Relaxed surfaces of DyCu4Al8 (I4/mmm)

Miller indices refer to the conventional cell with roughly a = 8.7 Å, c = 5.1 Å. A slab's termination, or an adsorbate's site, needn't be the most stable one. Unless it was free, the lattice is the bulk crystal's, which may come from another functional.

A (001) slab (40 Al, 20 Cu and 5 Dy atoms), relaxed in r2SCAN:
65
Lattice="8.7264 0 0 0 8.7264 0 0 0 28.072" pbc="T T F"
Cu 6.703 2.023 7.978
Cu 2.023 6.703 7.978
Al 4.372 2.429 8.781
Al 2.429 4.372 8.781
Al 6.297 4.354 8.781
Al 4.354 6.297 8.781
Al 5.695 0.021 8.918
Al 8.706 3.032 8.918
Al 0.021 5.695 8.918
Al 3.032 8.706 8.918
Dy 0 0 8.984
Cu 2.148 2.148 10.026
Cu 6.578 6.578 10.026
Cu 6.438 2.288 10.408
Cu 2.288 6.438 10.408
Al 4.344 1.331 11.403
Al 1.331 4.344 11.403
Dy 4.363 4.363 11.44
Al 7.395 4.382 11.403
Al 4.382 7.395 11.403
Al 6.8 0.007 11.465
Al 8.719 1.926 11.465
Al 0.007 6.8 11.465
Al 1.926 8.719 11.465
Cu 2.21 2.21 12.685
Cu 6.516 6.516 12.685
Cu 6.577 2.149 12.866
Cu 2.149 6.577 12.866
Dy 0 0 14.036
Al 3.035 0 14.036
Al 5.691 0 14.036
Al 4.363 2.452 14.036
Al 0 3.035 14.036
Al 2.452 4.363 14.036
Al 6.274 4.363 14.036
Al 0 5.691 14.036
Al 4.363 6.274 14.036
Cu 2.149 2.149 15.206
Cu 6.577 6.577 15.206
Cu 6.516 2.21 15.387
Cu 2.21 6.516 15.387
Al 1.926 0.007 16.607
Al 0.007 1.926 16.607
Dy 4.363 4.363 16.632
Al 8.719 6.8 16.607
Al 6.8 8.719 16.607
Al 4.382 1.331 16.669
Al 7.395 4.344 16.669
Al 1.331 4.382 16.669
Al 4.344 7.395 16.669
Cu 2.288 2.288 17.664
Cu 6.438 6.438 17.664
Cu 6.578 2.148 18.046
Cu 2.148 6.578 18.046
Dy 0 0 19.088
Al 3.032 0.021 19.154
Al 0.021 3.032 19.154
Al 8.706 5.695 19.154
Al 5.695 8.706 19.154
Al 4.354 2.429 19.291
Al 2.429 4.354 19.291
Al 6.297 4.372 19.291
Al 4.372 6.297 19.291
Cu 2.023 2.023 20.094
Cu 6.703 6.703 20.094

A (100) slab (24 Al, 12 Cu and 3 Dy atoms), relaxed in r2SCAN with the first 13 atoms held:
39
Lattice="5.0928 0 0 0 8.7264 0 0 0 27.1017" pbc="T T F"
Al 2.546 1.328 12.033
Al 0 2.448 12.033
Dy 2.546 4.363 12.033
Al 0 6.278 12.033
Al 2.546 7.398 12.033
Al 0 0 13.361
Al 0 4.363 13.948
Cu 1.273 2.182 14.215
Cu 3.82 2.182 14.215
Cu 1.273 6.545 14.215
Cu 3.82 6.545 14.215
Al 2.546 0 14.481
Al 2.546 4.363 15.068
Al 2.546 1.941 7.547
Al 2.546 6.785 7.547
Al 0 3.05 7.643
Al 0 5.676 7.643
Dy 0 0 7.707
Al 2.546 4.363 8.868
Al 2.546 0 9.52
Cu 1.277 2.179 9.863
Cu 3.815 2.179 9.863
Cu 1.277 6.547 9.863
Cu 3.815 6.547 9.863
Al 0 4.363 10.101
Al 0 0 10.713
Dy 0 0 16.273
Al 2.546 1.9 16.428
Al 0 3.039 16.402
Al 0 5.687 16.402
Al 2.546 6.827 16.428
Al 2.546 4.363 17.969
Al 2.546 0 18.522
Cu 1.222 2.139 18.501
Cu 3.871 2.139 18.501
Cu 1.222 6.588 18.501
Cu 3.871 6.588 18.501
Al 0 4.363 18.883
Al 0 0 19.309

A (321) slab (40 Al, 20 Cu and 5 Dy atoms), relaxed in r2SCAN with the first 19 atoms held:
65
Lattice="6.6752 0 0 1.8184 13.2887 0 0 0 26.2698" pbc="T T F"
Al 4.042 11.033 11.295
Al 6.716 5.891 11.614
Cu 2.366 2.085 12.042
Cu 3.275 8.729 12.042
Al 6.51 11.567 12.47
Al 2.509 6.425 12.789
Al 4.452 0.998 13.002
Al 7.481 8.61 13.04
Cu 1.395 4.169 13.135
Dy 4.733 4.169 13.135
Cu 2.304 10.814 13.135
Al 3.802 13.017 13.23
Al 5.013 7.341 13.268
Al 0.281 1.913 13.481
Al 4.774 10.061 13.8
Cu 7.099 6.254 14.228
Cu 8.008 12.898 14.228
Al 2.749 2.448 14.656
Al 7.242 10.595 14.975
Cu 0.246 0.266 8.157
Al 3.793 3.308 8.189
Al 8.165 11.206 8.269
Al 3.425 5.946 8.481
Al 4.513 0.375 8.565
Al 0.984 4.558 8.772
Dy 3.799 9.074 8.814
Al 4.027 12.236 8.804
Cu 6.144 2.433 8.854
Al 6.004 6.84 8.931
Cu 7.13 9.039 8.901
Al 1.939 1.75 9.293
Cu 6.096 11.183 9.826
Cu 5.224 4.561 9.912
Al 1.79 7.314 10.206
Al 4.42 2.255 10.629
Al 2.751 4.459 10.81
Al 1.545 10.123 10.79
Cu 4.258 6.632 10.943
Dy 6.64 0.013 10.97
Al 5.757 8.792 11.02
Cu 5.141 13.281 10.952
Al 6.97 3.184 11.086
Al 2.476 5.158 15.208
Cu 5.214 1.714 15.342
Dy 2.82 8.324 15.329
Cu 6.165 8.354 15.296
Al 5.535 12.815 15.272
Al 6.712 3.903 15.485
Al 3.083 11.486 15.459
Al 5.035 6.098 15.638
Al 0.994 0.955 15.923
Cu 4.235 3.79 16.362
Cu 5.183 10.415 16.467
Al 7.499 6.615 16.967
Al 3.518 1.471 17.312
Cu 3.26 6.001 17.383
Cu 4.1 12.559 17.417
Al 7.294 9.343 17.452
Dy 7.571 12.525 17.483
Al 1.822 3.804 17.571
Al 4.91 7.978 17.667
Al 5.967 2.493 17.832
Al 3.094 10.305 17.91
Al 5.562 5.162 18.112
Cu 1.324 1.382 18.279

A (101) slab (24 Al, 12 Cu and 3 Dy atoms), relaxed in r2SCAN with the first 15 atoms held:
39
Lattice="6.6752 0 0 0.9714 6.6042 0 0 0 28.2395" pbc="T T F"
Al 5.423 4.684 11.772
Al 1.984 1.714 12.069
Al 4.452 0.611 12.738
Cu 6.19 2.463 12.738
Al 1.252 4.316 12.738
Cu 3.338 5.765 12.738
Al 3.72 3.213 13.407
Al 0.281 0.242 13.703
Al 2.749 0.619 14.937
Cu 5.218 1.624 14.937
Al 1.013 2.629 14.937
Cu 2.366 4.926 14.937
Dy 5.704 4.926 14.937
Al 3.481 3.006 16.171
Al 0.041 0.036 16.467
Al 3.828 3.306 7.897
Al 6.328 2.333 8.236
Al 3.229 5.921 8.236
Cu 4.347 0.853 8.47
Cu 1.477 4.177 8.47
Al 5.716 4.937 8.898
Al 2.119 1.83 9.195
Dy 0.017 0.015 10.479
Al 4.698 2.316 10.532
Al 2.975 4.311 10.532
Cu 7.156 3.294 10.569
Cu 4.3 6.601 10.569
Cu 4.278 0.776 17.111
Cu 1.39 4.119 17.111
Al 5.986 2.671 17.165
Al 3.513 5.533 17.165
Al 1.774 1.532 17.764
Al 5.998 5.18 18.309
Cu 3.261 0.046 19.319
Cu 0.52 3.219 19.319
Dy 3.73 3.222 19.262
Al 5.758 0.986 19.372
Al 1.814 5.553 19.372
Al 1.56 1.347 20.486

A (321) slab (40 Al, 20 Cu and 5 Dy atoms), relaxed in r2SCAN with the first 23 atoms held:
65
Lattice="6.6752 0 0 1.8184 13.2887 0 0 0 25.8421" pbc="T T F"
Cu 6.19 2.475 10.949
Dy 3.761 9.119 10.949
Cu 7.099 9.119 10.949
Al 1.013 4.678 11.044
Al 4.042 12.29 11.082
Al 5.984 6.863 11.295
Al 1.984 1.722 11.614
Cu 5.218 4.56 12.042
Cu 6.127 11.204 12.042
Al 1.777 7.398 12.47
Al 4.452 2.256 12.789
Al 2.749 4.441 13.04
Al 1.538 10.118 13.002
Dy 0 0 13.135
Cu 3.338 0 13.135
Cu 4.247 6.644 13.135
Al 5.745 8.848 13.23
Al 6.956 3.171 13.268
Al 4.042 11.033 13.481
Al 6.716 5.891 13.8
Cu 2.366 2.085 14.228
Cu 3.275 8.729 14.228
Al 6.51 11.567 14.656
Cu 3.403 2.813 7.996
Cu 4.023 9.388 8.148
Al 7.615 12.362 8.158
Al 3.442 7.05 8.27
Al 5.435 1.709 8.453
Al 1.611 9.503 8.568
Al 2.91 0.403 8.717
Dy 5.691 4.888 8.803
Al 5.987 8.055 8.783
Cu 2.411 4.888 8.87
Cu 3.258 11.559 8.856
Al 1.217 2.696 8.986
Al 5.713 10.877 9.274
Cu 1.371 7.021 9.82
Cu 0.483 0.387 9.92
Al 3.735 3.219 10.352
Al 8.188 11.368 10.625
Al 4.682 0.281 10.798
Al 3.482 5.978 10.795
Al 2.511 6.426 15.024
Al 4.431 0.996 15.192
Cu 1.435 4.178 15.298
Dy 4.772 4.165 15.338
Al 7.475 8.663 15.26
Cu 2.296 10.832 15.329
Al 5.019 7.344 15.461
Al 3.792 13.017 15.47
Al 0.31 1.919 15.636
Al 4.758 10.143 16.065
Cu 7.986 12.898 16.373
Cu 7.12 6.235 16.47
Al 2.776 2.438 16.947
Al 7.222 10.612 17.34
Cu 5.231 1.837 17.384
Cu 6.081 8.404 17.372
Al 2.563 5.151 17.467
Dy 2.777 8.343 17.473
Al 5.567 12.941 17.512
Al 6.859 3.808 17.681
Al 3.12 11.538 17.79
Al 5.033 6.165 17.912
Al 0.892 0.917 18.081

A (111) slab (48 Al, 24 Cu and 6 Dy atoms), relaxed in r2SCAN with the first 29 atoms held:
78
Lattice="10.1038 0 0 -2.567 9.7722 0 0 0 26.5256" pbc="T T F"
Dy 2.485 5.876 11
Al 4.915 1.291 11.598
Al 7.537 4.69 11.598
Al 0.371 1.424 11.862
Al 6.253 9.052 11.862
Cu -0.041 3.928 11.982
Cu 5.011 3.928 11.982
Cu -1.325 8.814 11.982
Cu 3.727 8.814 11.982
Al -0.453 6.431 12.102
Al 1.201 8.576 12.102
Al 2.485 3.166 12.366
Al 5.106 6.565 12.366
Dy 7.537 1.98 12.964
Al 2.485 0.794 13.562
Al 7.4 7.167 13.562
Al 1.201 5.156 13.826
Al 2.856 7.3 13.826
Cu 5.011 0.032 13.946
Cu 10.063 0.032 13.946
Cu 3.727 4.918 13.946
Cu 8.779 4.918 13.946
Al 4.599 2.535 14.066
Al 6.253 4.68 14.066
Al 0.055 2.668 14.33
Al 4.97 9.042 14.33
Dy -0.082 7.856 14.928
Al 2.348 3.271 15.526
Al 4.97 6.67 15.526
Al -0.062 2.808 7.724
Al 4.805 9.119 7.724
Al -1.291 7.045 7.889
Al 0.395 9.231 7.889
Al 2.085 4.447 8.018
Al 3.765 6.626 8.018
Cu 7.727 1.833 8.066
Cu 2.422 1.862 8.117
Cu 6.351 6.957 8.117
Cu 1.273 6.811 8.243
Al 5.11 1.246 8.272
Al 7.63 4.513 8.272
Dy 0 0 9.082
Al -0.141 5.173 9.548
Al 2.498 8.595 9.548
Al 3.765 3.183 9.792
Al 5.415 5.322 9.792
Cu 6.299 2.935 9.988
Al 7.147 0.555 10.135
Al 8.816 2.719 10.135
Cu 1.259 2.98 10.065
Cu -0.036 7.82 10.064
Cu 4.974 7.797 10.065
Al 2.621 0.672 10.383
Al 7.553 7.066 10.383
Al 6.257 1.25 15.792
Al 7.917 3.403 15.792
Cu 3.71 0.996 15.87
Cu 2.437 5.913 15.857
Cu 7.516 5.931 15.87
Cu 8.773 1.026 15.953
Al 1.207 0.795 16.066
Al 7.074 8.403 16.066
Al -0.122 5.163 16.411
Al 2.512 8.579 16.411
Dy 4.964 3.964 16.848
Al -0.175 2.809 17.68
Cu 1.128 6.922 17.682
Al 4.775 9.228 17.68
Cu 2.45 2.076 17.852
Cu 7.389 2.094 17.913
Cu 6.151 6.875 17.852
Al 2.028 4.517 18.037
Al 3.683 6.663 18.037
Al -1.39 7.119 17.955
Al 0.298 9.308 17.955
Al 5.003 1.194 18.197
Al 7.653 4.63 18.197
Dy 10.05 0.041 18.716

A (211) slab (32 Al, 16 Cu and 4 Dy atoms), relaxed in r2SCAN with the first 20 atoms held:
52
Lattice="6.6752 0 0 -2.9141 9.3776 0 0 0 27.6568" pbc="T T F"
Al 0.041 5.574 11.845
Al -0.93 8.582 11.98
Al 4.452 0.492 12.054
Al 0.281 1.27 12.734
Cu 1.395 3.545 12.923
Dy 4.733 3.545 12.923
Cu 3.275 8.234 12.923
Al 2.509 5.82 13.112
Al -1.662 6.598 13.792
Al 0.806 7.886 13.865
Al 2.749 1.516 14
Cu 5.218 0.629 14.471
Cu 0.424 5.317 14.471
Al -1.901 9.119 14.943
Al 0.041 2.749 15.078
Al 2.509 4.037 15.151
Al 5.013 4.815 15.831
Cu 4.247 2.401 16.02
Cu -0.548 7.09 16.02
Dy 2.79 7.09 16.02
Al 4.476 1.008 7.786
Al 3.953 3.757 7.887
Cu -0.433 2.724 8.408
Cu 1.547 7.752 8.491
Al 1.994 2.122 8.696
Al 0.986 4.992 8.746
Al 3.481 6.301 8.756
Al -0.688 7.13 9.513
Cu 3.205 0.034 9.793
Dy 3.752 9.356 9.8
Cu -1.414 4.693 9.88
Al 4.466 2.289 10.12
Al 0.321 3.079 10.704
Al 2.767 4.355 10.696
Al 1.776 7.334 10.907
Cu 2.367 1.775 11.417
Cu 4.246 6.447 11.353
Al 0.575 9.346 16.265
Al 5.989 0.779 16.913
Al 1.776 2.067 16.971
Al 0.786 5.115 17.18
Cu 3.26 4.152 17.47
Cu -1.501 8.865 17.633
Al -0.955 3.364 18.15
Al -1.844 6.312 18.285
Al 0.571 7.612 18.402
Cu 2.422 6.027 18.886
Cu 0.392 1.386 19.015
Dy 3.731 1.331 19.084
Al 3.069 8.462 19.073
Al 1.557 3.565 19.343
Al 3.985 4.361 19.969

A (211) slab (32 Al, 16 Cu and 4 Dy atoms), relaxed in r2SCAN with the first 19 atoms held:
52
Lattice="6.6752 0 0 -2.9141 9.3776 0 0 0 27.0507" pbc="T T F"
Cu -0.486 2.916 11.448
Cu 1.395 7.605 11.448
Al 1.984 2.029 11.919
Al 1.013 5.037 12.054
Al 3.481 6.325 12.127
Al -0.691 7.103 12.807
Dy 0 0 12.996
Cu 3.338 0 12.996
Cu -1.457 4.689 12.996
Al 4.452 2.275 13.185
Al 0.281 3.053 13.865
Al 2.749 4.341 13.939
Al 1.777 7.349 14.074
Cu 2.366 1.772 14.545
Cu 4.247 6.461 14.545
Al 0.041 5.574 15.017
Al 4.452 0.492 15.225
Al -0.93 8.582 15.151
Al 0.281 1.27 15.905
Al 1.294 5.345 7.658
Al 3.496 6.82 7.75
Al 5.823 0.227 7.935
Cu -1.448 8.566 8.441
Cu 3.4 4.155 8.471
Al 2.94 1.402 8.749
Al 0.99 7.871 8.69
Al 5.401 2.777 8.788
Al 1.261 3.545 9.611
Dy -0.982 5.8 9.837
Cu 0.505 1.146 9.917
Cu 2.344 5.83 10.001
Al 3.476 8.111 10.148
Al -0.653 8.898 10.745
Al 4.702 0.815 10.77
Al 3.733 3.766 10.95
Dy 4.75 3.545 16.058
Cu 1.379 3.553 16.101
Cu 3.277 8.225 16.085
Al 2.508 5.8 16.317
Al -1.663 6.564 16.98
Al 0.788 7.912 17.06
Al 2.741 1.555 17.231
Cu 5.296 0.568 17.699
Cu 0.455 5.353 17.697
Al -1.912 9.159 18.155
Al 0.1 2.731 18.296
Al 2.488 4.031 18.474
Cu 4.362 2.463 18.894
Al 5.031 4.866 19.134
Dy 2.755 7.078 19.105
Cu -0.636 7.219 19.105
Al 3.473 0.024 19.397

A (111) slab (48 Al, 24 Cu and 6 Dy atoms), relaxed in r2SCAN with the first 28 atoms held:
78
Lattice="10.1038 0 0 -2.567 9.7722 0 0 0 27.1233" pbc="T T F"
Al 4.915 1.291 11.598
Al 7.537 4.69 11.598
Al 0.371 1.424 11.862
Al 6.253 9.052 11.862
Cu -0.041 3.928 11.982
Cu 5.011 3.928 11.982
Cu -1.325 8.814 11.982
Cu 3.727 8.814 11.982
Al -0.453 6.431 12.102
Al 1.201 8.576 12.102
Al 2.485 3.166 12.366
Al 5.106 6.565 12.366
Dy 7.537 1.98 12.964
Al 2.485 0.794 13.562
Al 7.4 7.167 13.562
Al 1.201 5.156 13.826
Al 2.856 7.3 13.826
Cu 5.011 0.032 13.946
Cu 10.063 0.032 13.946
Cu 3.727 4.918 13.946
Cu 8.779 4.918 13.946
Al 4.599 2.535 14.066
Al 6.253 4.68 14.066
Al 0.055 2.668 14.33
Al 4.97 9.042 14.33
Dy -0.082 7.856 14.928
Al 2.348 3.271 15.526
Al 4.97 6.67 15.526
Al -0.068 2.82 7.746
Al -1.263 7.049 7.891
Al 0.428 9.237 7.879
Al 2.1 4.462 8.049
Cu 2.402 1.867 8.133
Cu 7.697 2.038 8.135
Al 3.834 6.609 8.068
Cu 1.342 6.837 8.237
Cu 6.41 6.78 8.167
Al 7.643 4.542 8.304
Al 5.023 1.322 8.403
Dy 7.532 9.751 9.047
Al -0.11 5.185 9.553
Al 2.481 8.592 9.597
Al 3.742 3.227 9.813
Al 5.422 5.306 9.848
Al 7.141 0.503 9.971
Cu 5.011 7.803 10.006
Cu 6.295 2.929 10.069
Cu 1.251 2.979 10.081
Cu -0.025 7.819 10.064
Al 8.815 2.695 10.173
Al 2.629 0.667 10.384
Al 7.574 7.058 10.386
Dy 2.499 5.86 11.031
Al 6.252 1.249 15.77
Al 7.904 3.401 15.802
Cu 3.719 0.97 15.856
Cu 8.769 1.029 15.935
Cu 2.436 5.916 15.884
Cu 7.522 5.931 15.884
Al 7.073 8.413 16.042
Al 1.219 0.789 16.061
Al -0.095 5.14 16.316
Al 2.504 8.551 16.426
Dy 4.966 3.97 16.892
Al -0.152 2.792 17.645
Al 4.781 9.214 17.649
Cu 2.515 2.052 17.808
Cu 1.119 6.88 17.764
Cu 6.177 6.905 17.834
Cu 7.371 2.049 17.881
Al -1.401 7.17 17.907
Al 3.734 6.659 18.028
Al 0.305 9.308 17.958
Al 2.172 4.478 18.116
Al 5.016 1.171 18.192
Al 7.583 4.632 18.26
Dy 10.054 0.045 18.712
Al -0.114 5.148 19.132

A (301) slab (40 Al, 20 Cu and 5 Dy atoms), relaxed in r2SCAN with the first 19 atoms held:
65
Lattice="8.7264 0 0 4.3632 8.7974 0 0 0 27.9692" pbc="T T F"
Al 4.363 5.636 11.859
Al 1.915 2.211 12.722
Al 6.811 2.211 12.722
Cu 6.545 6.61 12.722
Cu 10.908 6.61 12.722
Al 8.726 7.583 13.584
Al 4.363 1.553 13.875
Cu 2.182 0.024 13.985
Cu 6.545 0.024 13.985
Al 3.035 4.422 13.985
Al 5.691 4.422 13.985
Dy 8.726 4.422 13.985
Al 4.363 7.292 14.094
Al 8.726 1.261 14.385
Cu 2.182 2.235 15.247
Cu 6.545 2.235 15.247
Al 6.811 6.633 15.247
Al 10.642 6.633 15.247
Al 4.363 3.208 16.11
Al 6.364 2.201 7.683
Cu 6.475 6.464 7.907
Al 4.377 7.58 8.365
Al 8.741 1.561 8.735
Al 7.466 4.381 8.832
Al 10.089 4.309 8.933
Dy 4.448 4.37 8.932
Al 8.678 7.304 8.914
Cu 6.607 0.007 9.035
Cu 6.48 8.775 9.041
Al 4.354 1.245 9.118
Al 11.176 6.568 9.994
Cu 2.213 2.184 10.129
Al 6.274 6.595 10.239
Cu 6.551 2.179 10.277
Al 8.743 3.158 11.022
Al 8.753 5.908 11.279
Al 3.051 0.022 11.422
Al 10.053 8.78 11.415
Dy 0.003 0.005 11.465
Al 4.363 2.826 11.521
Cu 2.199 4.391 11.465
Cu 6.556 4.397 11.463
Al 1.334 0.042 16.545
Dy 4.361 0.045 16.491
Al 7.425 0.044 16.545
Cu 10.918 4.448 16.51
Cu 6.544 4.457 16.521
Al 4.368 6.02 16.455
Al 8.732 2.937 16.687
Al 8.715 5.697 16.952
Al 6.247 2.214 17.737
Cu 10.897 6.723 17.682
Al 2.429 2.29 17.93
Cu 6.52 6.614 17.88
Al 4.397 7.607 18.85
Cu 2.262 0.059 18.89
Cu 6.491 0.062 18.989
Al 8.681 1.552 19.048
Dy 4.36 4.483 19.044
Al 10.06 4.521 19.046
Al 7.442 4.457 19.094
Al 8.72 7.301 19.237
Al 4.335 1.286 19.598
Cu 6.431 2.441 20.061
Al 11.115 6.607 20.279

A (211) slab (64 Al, 32 Cu and 8 Dy atoms), relaxed in r2SCAN:
104
Lattice="10.1038 0 0 -4.9697 12.391 0 0 0 27.7306" pbc="T T F"
Cu 5.109 10.545 7.869
Cu -0.064 10.705 7.972
Al 7.858 2.103 8.168
Al -0.075 3.99 8.219
Al 5.293 8.197 8.199
Al -2.544 10.256 8.187
Al 2.013 2.286 8.275
Al -0.429 8.393 8.304
Al 3.719 0.27 8.799
Al 1.292 6.367 8.851
Al 3.798 12.172 9.144
Cu 6.235 0.028 9.189
Dy 5.038 3.052 9.225
Al 6.3 5.965 9.202
Cu 3.758 6.271 9.227
Dy 2.527 9.257 9.203
Cu -1.234 6.159 9.306
Cu -3.762 12.344 9.273
Al 7.924 3.988 10.012
Al -0.045 2.066 10.092
Al -2.521 8.28 10.066
Al 2.418 4.165 10.177
Al 5.477 10.178 10.175
Al -0.038 10.355 10.357
Cu 2.487 1.505 10.767
Cu 7.572 1.527 10.781
Cu 0.03 7.725 10.789
Cu 5.121 7.736 10.819
Al 0.134 5.115 11.176
Al -2.353 11.322 11.198
Al 5.011 0.899 11.296
Al 2.536 7.126 11.324
Al 4.69 5.323 11.372
Al 2.252 11.514 11.373
Al 6.323 3.272 12.12
Al 3.844 9.47 12.156
Cu 3.795 3.1 12.272
Cu 8.844 3.108 12.309
Dy 7.608 6.181 12.323
Cu 1.324 9.305 12.32
Dy 0.006 0.007 12.378
Al 1.256 2.927 12.44
Cu 6.371 9.297 12.366
Al -1.224 9.116 12.487
Al 2.942 0.867 13.177
Al 2.565 5.251 13.202
Al 0.447 7.07 13.177
Al 0.097 11.458 13.238
Al 7.477 1.075 13.392
Al 4.998 7.268 13.396
Cu 0.041 4.658 13.845
Cu 5.078 4.646 13.854
Cu -2.443 10.856 13.886
Cu 2.623 10.868 13.877
Al 5.193 2.048 14.339
Al 2.703 8.246 14.335
Al 7.604 4.055 14.493
Al 5.136 10.263 14.529
Al -0.375 2.256 14.554
Al -2.849 8.444 14.553
Al -1.179 6.397 15.244
Al 1.311 0.196 15.291
Cu 3.826 0.015 15.422
Dy 2.561 3.116 15.352
Cu 1.33 6.217 15.365
Cu 6.377 6.209 15.41
Dy 0.093 9.332 15.408
Cu 8.876 0.023 15.459
Al 3.857 6.044 15.575
Al 1.378 12.242 15.61
Al 7.66 2.223 16.435
Al 5.449 3.999 16.358
Al 5.165 8.388 16.406
Al 3.011 10.191 16.359
Al -0.049 4.192 16.532
Al -2.537 10.399 16.554
Cu 5.099 1.596 16.95
Cu -2.433 7.789 16.941
Cu 2.58 7.778 16.911
Cu 0.08 1.617 16.964
Al 7.739 5.158 17.374
Al 2.612 1.057 17.639
Al 2.224 5.336 17.555
Al 5.283 11.349 17.554
Al 0.118 7.234 17.665
Al -0.223 11.526 17.719
Cu -1.169 9.355 18.425
Dy 7.633 0.07 18.505
Cu 6.436 3.094 18.542
Cu 1.36 3.17 18.457
Dy 5.174 6.257 18.528
Cu 3.943 9.242 18.503
Al 1.401 9.549 18.529
Al 3.903 3.341 18.587
Al 8.952 2.853 18.932
Al 6.409 9.147 18.88
Al -1.974 7.121 19.427
Al 0.554 0.836 19.456
Al 0.142 5.258 19.544
Al 2.408 7.317 19.532
Al -2.328 11.524 19.512
Al 4.813 1.02 19.562
Cu 7.765 4.808 19.758
Cu 2.592 4.968 19.862

A (110) slab (16 Al, 8 Cu and 2 Dy atoms), relaxed in r2SCAN with the first 11 atoms held:
26
Lattice="5.0928 0 0 2.5464 6.1705 0 0 0 26.3266" pbc="T T F"
Al 2.546 1.354 11.132
Al 5.093 4.816 11.132
Dy 0 0 12.486
Cu 1.273 3.085 12.486
Cu 3.82 3.085 12.486
Al 2.546 1.354 13.84
Al 5.093 4.816 13.84
Al 5.093 2.146 14.632
Al 2.546 4.024 14.632
Cu 1.273 0 15.571
Cu 3.82 0 15.571
Al 5.093 1.382 7.627
Al 2.546 4.789 7.627
Al 2.546 2.079 8.363
Al 5.093 4.091 8.363
Cu 1.254 0 9.466
Cu 3.839 0 9.466
Al 5.093 2.159 10.279
Al 2.546 4.011 10.279
Al 2.546 2.127 16.493
Al 5.093 4.043 16.493
Al 5.093 1.312 17.421
Al 2.546 4.858 17.421
Cu 1.273 3.085 18.485
Cu 3.82 3.085 18.485
Dy 2.546 0 18.557
